Relaxed structures: Pm-3m SrTiO3(110) on F-43m SiGe(110)

1 cell of SrTiO3(110) on 1 of SiGe(110), with [001] along [1-10]; the film is strained by +0.2% and +0.2% in the plane and +0.0% along its normal. The learned potential PET-MAD placed the film on the substrate, for up to three pairs of terminations. DFT then relaxed up to 6 Å on each side of the interface, with the rest of the substrate held and the rest of the film rigid, and the same atoms of each slab alone.

The interface (12 Ge, 2 H, 21 O, 12 Si, 7 Sr and 7 Ti atoms), relaxed in r2SCAN+rVV10:
61
Lattice="3.9106 0 0 0 5.5305 0 0 0 57.6" pbc="T T F"
H 0.014 0.519 7.303
H 1.962 3.64 7.273
Si 0.007 1.399 8.51
Ge 1.963 2.748 8.525
Ge 0.007 0.002 10.445
Si 1.961 4.153 10.445
Si 0.003 1.384 12.398
Ge 1.959 2.767 12.4
Ge 0 0 14.354
Si 1.955 4.148 14.354
Si 0 1.383 16.309
Ge 1.955 2.765 16.309
Ge 0 0 18.265
Si 1.955 4.148 18.265
Si 0 1.383 20.22
Ge 1.955 2.765 20.22
Ge 0 0 22.175
Si 1.955 4.148 22.175
Si 0 1.383 24.131
Ge 1.955 2.765 24.131
Ge 3.908 0.003 26.077
Si 1.953 4.146 26.108
Si 3.905 1.361 28.059
Ge 1.95 2.749 28.053
Si 1.95 4.231 29.961
Ge 3.903 0.117 30.071
O 1.972 3.391 31.448
Sr 0.053 2.06 32.643
Ti 2.067 4.686 32.917
O 0.024 4.714 32.982
O 1.986 0.848 33.792
O 1.986 3.486 34.268
O 0.037 1.875 35.465
Ti 2.004 1.867 35.489
Sr 0.052 4.604 35.586
O 1.996 0.418 36.744
O 1.995 3.188 36.906
Sr 0.043 1.863 38.247
O 0.043 4.629 38.247
Ti 1.999 4.629 38.247
O 1.999 0.481 39.626
O 1.999 3.246 39.626
O 0.043 1.863 41.006
Ti 1.999 1.863 41.006
Sr 0.043 4.629 41.006
O 1.999 0.481 42.385
O 1.999 3.246 42.385
Sr 0.043 1.863 43.764
O 0.043 4.629 43.764
Ti 1.999 4.629 43.764
O 1.999 0.481 45.144
O 1.999 3.246 45.144
Ti 2.001 1.801 46.533
O 0.043 1.877 46.524
Sr 0.046 4.6 46.491
O 2.001 3.422 47.756
O 1.998 0.662 48.022
Sr 0.044 1.785 49.257
Ti 2.001 4.353 49.305
O 0.044 4.783 49.421
O 1.999 2.95 50.338

The strained slab of Pm-3m SrTiO3(110) alone (21 O, 7 Sr and 7 Ti atoms), relaxed in r2SCAN+rVV10:
35
Lattice="3.9106 0 0 0 5.5305 0 0 0 32" pbc="T T F"
O 1.995 3.061 6.688
O 0.04 4.87 7.619
Sr 0.039 1.887 7.73
Ti 1.994 4.46 7.726
O 1.995 0.772 8.946
O 1.995 3.527 9.28
Ti 1.992 1.877 10.46
O 0.04 1.962 10.469
Sr 0.038 4.678 10.517
O 1.995 0.51 11.791
O 1.995 3.279 11.913
Sr 0.039 1.911 13.23
O 0.039 4.676 13.23
Ti 1.994 4.676 13.23
O 1.994 0.528 14.61
O 1.994 3.293 14.61
O 0.039 1.911 15.989
Ti 1.994 1.911 15.989
Sr 0.039 4.676 15.989
O 1.994 0.528 17.369
O 1.994 3.293 17.369
Sr 0.039 1.911 18.748
O 0.039 4.676 18.748
Ti 1.994 4.676 18.748
O 1.994 0.528 20.127
O 1.994 3.293 20.127
Ti 1.997 1.848 21.516
O 0.039 1.924 21.507
Sr 0.042 4.647 21.474
O 1.997 3.47 22.739
O 1.994 0.709 23.005
Sr 0.04 1.832 24.24
Ti 1.997 4.4 24.288
O 0.04 4.83 24.404
O 1.994 2.997 25.321
